Relaxed structures from a DFT study of gaseous BH(OMe)2; name: dimethoxyborane

They can include metastable forms and fragments. An ion may have rearranged or come apart. Learned potentials proposed many of the starting structures.

The neutral form of BH(OMe)2 (1 B, 2 C, 7 H and 2 O atoms, singlet), relaxed in ωB97X-D3(BJ):
12
pbc="F F F"
B -0.35 -0.794 -0.265
H -0.796 -1.478 -1.144
C 0.247 -0.545 2.056
O -0.271 -1.322 0.982
H -0.35 0.358 2.207
H 1.281 -0.251 1.86
H 0.208 -1.161 2.954
C 0 1.058 -1.789
O 0.073 0.48 -0.495
H -0.622 1.955 -1.744
H 1.006 1.34 -2.11
H -0.427 0.359 -2.514

The cation of BH(OMe)2 (1 B, 2 C, 7 H and 2 O atoms, charge +1, doublet), relaxed in ωB97X-D3(BJ):
12
pbc="F F F"
B -0.554 -0.601 -0.239
H -1.604 -1.004 -0.62
C 0.256 -0.449 2.14
O -0.125 -1.195 1.047
H -0.519 -0.649 2.919
H 0.354 0.615 1.931
H 1.145 -0.941 2.571
C 0.194 0.879 -2.03
O 0.312 0.248 -0.725
H 0.321 1.948 -1.872
H 0.999 0.49 -2.65
H -0.779 0.659 -2.47
